Relaxed surfaces of Ga3Li3Tl2K4F18 (P-3m1)

Miller indices refer to the conventional cell with roughly a = 5.8 Å, c = 13.9 Å. A slab's termination, or an adsorbate's site, needn't be the most stable one. Unless it was free, the lattice is the bulk crystal's, which may come from another functional.

A (0001) slab (36 F, 6 Ga, 8 K, 6 Li and 4 Tl atoms), relaxed in r2SCAN:
60
Lattice="5.7153 0 0 0 9.8993 0 0 0 29.5493" pbc="T T F"
Li 0 9.898 8.434
F 1.51 9.067 8.828
F 4.205 9.067 8.828
F 0 1.703 8.908
F 2.858 6.747 8.944
F 1.343 4.035 9.002
F 4.373 4.035 9.002
K 2.858 1.816 9.107
K 0 6.443 9.056
Ga 2.858 8.288 9.934
Ga 0 3.278 10.016
Tl 2.858 4.978 11.076
F 2.858 9.809 11.066
F 1.284 2.506 11.208
F 4.432 2.506 11.208
F 0 4.767 11.247
F 1.557 7.575 11.16
F 4.158 7.575 11.16
Tl 0 0.001 11.402
Li 2.858 8.21 12.728
Li 0 3.328 12.751
K 2.858 1.678 13.335
K 0 6.578 13.305
F 0 1.569 13.71
F 1.484 4.16 13.716
F 4.231 4.16 13.716
F 2.858 6.54 13.711
F 1.362 9.115 13.698
F 4.354 9.115 13.698
Ga 2.858 4.952 14.746
Ga 0 9.897 14.803
F 1.374 0.79 15.834
F 4.342 0.79 15.834
F 2.858 3.381 15.839
F 0 8.309 15.839
F 1.496 5.734 15.851
F 4.219 5.734 15.851
K 0 3.271 16.214
K 2.858 8.271 16.244
Li 2.858 1.622 16.799
Li 0 6.639 16.821
Tl 2.858 4.949 18.148
F 2.858 0.182 18.303
F 1.574 2.443 18.342
F 4.141 2.443 18.342
F 1.301 7.273 18.39
F 4.415 7.273 18.39
F 0 5.04 18.484
Tl 0 9.871 18.474
Ga 2.858 1.672 19.534
Ga 0 6.561 19.615
K 0 3.133 20.442
F 1.515 0.915 20.548
F 4.2 0.915 20.548
K 2.858 8.406 20.493
F 2.858 3.247 20.641
F 0 8.102 20.605
F 1.348 5.782 20.721
F 4.368 5.782 20.721
Li 2.858 4.951 21.115

A (0001) slab (18 F, 3 Ga, 4 K, 3 Li and 2 Tl atoms), relaxed in r2SCAN with the first 10 atoms held:
30
Lattice="5.7153 0 0 -2.8577 4.9496 0 0 0 28.0354" pbc="T T F"
Li 2.858 1.65 11.817
Tl 0 0 13.331
F 2.858 0.155 13.389
F 1.563 2.397 13.389
F 4.152 2.397 13.389
Ga 2.858 1.65 14.572
K 0 3.3 15.548
F 1.511 0.872 15.649
F 4.204 0.872 15.649
F 2.858 3.205 15.649
Li 0 3.3 8.293
F 0 1.544 8.464
F -1.521 4.178 8.464
F 1.521 4.178 8.464
K 2.858 1.65 8.551
Ga 0 0 9.624
F 1.391 0.803 10.609
F 4.324 0.803 10.609
F 2.858 3.343 10.609
K 0 3.3 11.625
Li 0 0 17.253
F 0 1.758 17.897
F -1.335 4.07 17.897
F 1.335 4.07 17.897
K 2.858 1.65 18.201
Ga 0 3.3 19.104
F -1.348 2.521 20.102
F 1.348 2.521 20.102
F 0 4.857 20.102
Tl 0 0 20.648

A (11-20) slab (72 F, 12 Ga, 16 K, 12 Li and 8 Tl atoms), relaxed in r2SCAN:
120
Lattice="9.8993 0 0 0 13.9893 0 0 0 26.8676" pbc="T T F"
F 5.876 5.876 7.871
F 4.023 8.114 7.871
F 7.487 3.524 7.95
F 2.412 10.465 7.95
F 0.921 1.077 8.105
F 8.979 12.912 8.105
Tl 9.875 3.451 8.81
Tl 0.024 10.538 8.81
Ga 6.708 4.81 9.075
K 3.497 5.816 9.055
F 8.282 5.916 9.149
F 1.617 8.074 9.149
K 6.402 8.173 9.055
Ga 3.191 9.179 9.075
F 5.236 3.538 9.177
F 4.664 10.451 9.177
Ga 0 0 9.301
K 3.23 1.503 9.303
K 6.669 12.486 9.303
F 8.427 1.23 9.387
Li 6.828 2.225 9.352
Li 3.071 11.765 9.352
F 1.472 12.759 9.387
Li 0 6.995 9.535
F 5.768 1.018 10.505
F 7.481 3.685 10.474
F 5.897 5.843 10.507
F 4.002 8.146 10.507
F 2.418 10.305 10.474
F 4.131 12.972 10.505
F 2.496 3.694 10.561
F 0.911 5.851 10.628
F 8.988 8.138 10.628
F 7.403 10.295 10.561
F 0.857 0.994 10.719
F 9.043 12.996 10.719
Ga 4.95 0 11.913
F 0.243 3.546 11.903
Ga 1.706 4.75 11.929
Ga 8.193 9.239 11.929
F 9.656 10.443 11.903
F 3.429 1.128 11.951
Tl 5.031 3.59 11.962
K 8.261 5.728 12.046
F 3.255 5.847 11.995
Li 4.95 6.995 11.961
F 6.645 8.143 11.995
K 1.638 8.261 12.046
Tl 4.868 10.399 11.962
F 6.47 12.862 11.951
K 8.346 1.47 12.08
Li 1.633 1.992 12.106
Li 8.266 11.997 12.106
K 1.553 12.519 12.08
F 2.456 3.548 13.207
F 7.443 10.441 13.207
F 5.796 1.049 13.256
F 0.908 5.806 13.295
F 8.991 8.183 13.295
F 4.103 12.94 13.256
F 0.847 1.049 13.612
F 5.858 5.806 13.572
F 4.042 8.183 13.572
F 9.053 12.94 13.612
F 7.406 3.548 13.661
F 2.494 10.441 13.661
K 3.397 1.47 14.788
Li 6.583 1.992 14.761
K 3.311 5.728 14.822
K 6.588 8.261 14.822
Li 3.316 11.997 14.761
K 6.503 12.519 14.788
F 8.378 1.128 14.917
Tl 0.081 3.59 14.905
Ga 6.656 4.75 14.939
F 8.204 5.847 14.873
Li 0 6.995 14.906
F 1.695 8.143 14.873
Ga 3.244 9.239 14.939
Tl 9.818 10.399 14.905
F 1.521 12.862 14.917
Ga 0 0 14.954
F 5.193 3.546 14.964
F 4.707 10.443 14.964
F 5.806 0.994 16.149
F 4.093 12.996 16.149
F 5.861 5.851 16.24
F 4.038 8.138 16.24
F 7.446 3.694 16.306
F 2.453 10.295 16.306
F 0.819 1.018 16.362
F 2.531 3.685 16.394
F 0.947 5.843 16.36
F 8.952 8.146 16.36
F 7.368 10.305 16.394
F 9.081 12.972 16.362
Li 4.95 6.995 17.332
F 3.477 1.23 17.48
Li 1.878 2.225 17.516
Li 8.021 11.765 17.516
F 6.422 12.759 17.48
Ga 4.95 0 17.566
K 8.18 1.503 17.564
K 1.72 12.486 17.564
F 0.286 3.538 17.691
F 3.333 5.916 17.719
F 6.567 8.074 17.719
F 9.613 10.451 17.691
Ga 1.759 4.81 17.793
K 8.447 5.816 17.813
K 1.453 8.173 17.813
Ga 8.14 9.179 17.793
Tl 4.926 3.451 18.058
Tl 4.973 10.538 18.058
F 5.87 1.077 18.763
F 4.029 12.912 18.763
F 2.538 3.524 18.917
F 7.361 10.465 18.917
F 0.926 5.876 18.997
F 8.973 8.114 18.997

A (10-11) slab (54 F, 9 Ga, 12 K, 9 Li and 6 Tl atoms), relaxed in r2SCAN with the first 32 atoms held:
90
Lattice="5.7153 0 0 2.8577 14.8392 0 0 0 29.2653" pbc="T T F"
K 2.858 14.007 12.153
Li 2.858 4.943 12.446
K 5.715 10.718 12.739
F 2.858 11.059 12.935
K 5.715 3.219 13.586
Tl 2.858 8.207 13.601
F 1.563 0.883 13.717
F 4.152 0.883 13.717
F 2.858 3.283 13.709
F 1.347 5.731 13.65
F 4.369 5.731 13.65
F 5.715 8.1 13.728
Li 5.715 13.99 13.897
F 4.225 12.805 14.391
F 7.206 12.805 14.391
Ga 5.715 6.487 14.743
Ga 2.858 1.748 14.816
Ga 2.858 11.537 14.779
F 4.225 10.269 15.168
F 7.206 10.269 15.168
Li 5.715 9.084 15.661
F 2.858 0.135 15.831
F 5.715 4.953 15.849
F 4.421 7.352 15.842
F 7.01 7.352 15.842
F 1.511 2.505 15.908
F 4.204 2.505 15.908
Tl 5.715 0.028 15.957
K 2.858 5.016 15.972
F 2.858 12.016 16.623
K 5.715 12.356 16.819
Li 5.715 3.292 17.112
Li 5.715 6.595 8.344
F 5.715 12.617 8.299
K 2.858 12.501 8.357
F 1.525 7.382 8.737
F 4.19 7.382 8.737
F 2.858 9.78 8.759
Tl 5.715 9.966 8.823
F 5.715 4.942 8.934
K 2.858 4.71 8.994
F 1.281 2.546 9.063
F 4.434 2.546 9.063
Li 5.715 0.913 9.466
F 4.28 14.4 9.716
F 7.151 14.4 9.716
Ga 2.858 8.201 9.821
Ga 5.715 3.424 10.11
Ga 5.715 13.204 10.085
F 4.365 11.86 10.469
F 7.066 11.86 10.469
F 2.858 6.691 10.944
F 4.176 9.066 10.89
F 7.255 9.066 10.89
Li 2.858 10.727 11.081
F 5.715 1.828 11.187
F 1.337 4.242 11.172
F 4.378 4.242 11.172
Tl 2.858 1.667 11.333
K 5.715 6.706 11.452
F 5.715 13.659 11.906
K 2.858 9.083 17.474
F 5.715 9.402 17.557
F 5.715 1.549 18.271
F 1.503 4.08 18.261
F 4.212 4.08 18.261
F 2.858 6.436 18.329
F 4.159 14.001 18.35
F 7.272 14.001 18.35
K 2.858 1.591 18.379
Tl 5.715 6.543 18.462
Li 2.858 12.352 18.542
F 4.344 11.169 18.935
F 7.087 11.169 18.935
Ga 2.858 4.804 19.414
Ga 5.715 9.919 19.412
Ga 5.715 0.032 19.465
F 4.295 8.687 19.795
F 7.136 8.687 19.795
Li 2.858 7.313 20.099
F 1.57 5.73 20.441
F 4.146 5.73 20.441
F 2.858 13.203 20.442
F 1.343 0.782 20.481
F 4.373 0.782 20.481
F 2.858 3.304 20.453
K 5.715 3.286 20.637
Tl 5.715 13.493 20.81
K 2.858 10.638 21.143
F 5.715 10.548 21.161

A (01-12) slab (54 F, 9 Ga, 12 K, 9 Li and 6 Tl atoms), relaxed in r2SCAN:
90
Lattice="5.7153 0 0 0 17.1376 0 0 0 27.7727" pbc="T T F"
F 0 5.861 7.845
Tl 0 2.891 7.909
K 0 8.551 7.941
F 0 11.234 7.92
F 1.353 0.602 8.736
F 4.362 0.602 8.736
Li 0 13.613 8.751
F 0 15.396 9.156
K 2.858 15.248 9.457
Ga 0 5.774 9.679
F 1.278 12.714 9.702
F 4.437 12.714 9.702
F 1.265 4.313 9.754
F 4.45 4.313 9.754
F 1.342 7.14 9.808
F 4.374 7.14 9.808
Ga 0 11.247 9.77
Ga 0 0.07 9.891
F 1.36 9.917 9.857
F 4.356 9.917 9.857
Li 2.858 8.601 10.094
K 2.858 2.067 10.462
F 0 1.824 10.671
F 1.351 16.696 11.158
F 4.364 16.696 11.158
Li 0 3.587 11.394
F 0 5.631 11.595
Tl 2.858 5.699 11.697
F 0 11.338 11.672
K 2.858 11.51 11.664
K 0 8.48 11.905
Tl 0 14.215 11.916
F 2.858 8.672 11.961
F 2.858 14.266 12.022
Li 2.858 16.463 12.445
F 1.497 3.308 12.639
F 4.218 3.308 12.639
F 2.858 1.086 13.191
K 0 0.717 13.407
Ga 2.858 8.69 13.847
Ga 2.858 2.859 13.886
F 1.568 7.286 13.902
F 4.147 7.286 13.902
F 1.499 10.004 13.854
F 4.216 10.004 13.854
Li 0 11.428 13.886
F 1.499 12.851 13.919
F 4.216 12.851 13.919
Ga 2.858 14.166 13.925
F 1.568 15.57 13.871
F 4.147 15.57 13.871
K 0 5.001 14.365
F 2.858 4.632 14.582
F 1.497 2.41 15.134
F 4.218 2.41 15.134
Li 2.858 6.393 15.328
F 2.858 8.59 15.75
F 2.858 14.183 15.811
Tl 0 8.641 15.857
K 0 14.375 15.867
Tl 2.858 0.019 16.076
K 2.858 11.346 16.109
F 0 11.518 16.101
F 0 0.087 16.178
Li 0 2.131 16.379
F 1.351 6.16 16.614
F 4.364 6.16 16.614
F 0 3.894 17.102
K 2.858 3.651 17.311
Li 2.858 14.255 17.678
Ga 0 5.648 17.882
F 1.36 12.939 17.916
F 4.356 12.939 17.916
F 1.265 1.405 18.019
F 4.45 1.405 18.019
Ga 0 11.609 18.003
F 1.342 15.716 17.964
F 4.374 15.716 17.964
F 1.278 10.142 18.071
F 4.437 10.142 18.071
Ga 0 17.081 18.094
K 2.858 7.608 18.315
F 0 7.46 18.617
F 1.353 5.116 19.037
F 4.362 5.116 19.037
Li 0 9.243 19.022
K 0 14.305 19.832
Tl 0 2.827 19.864
F 0 11.622 19.852
F 0 16.995 19.928
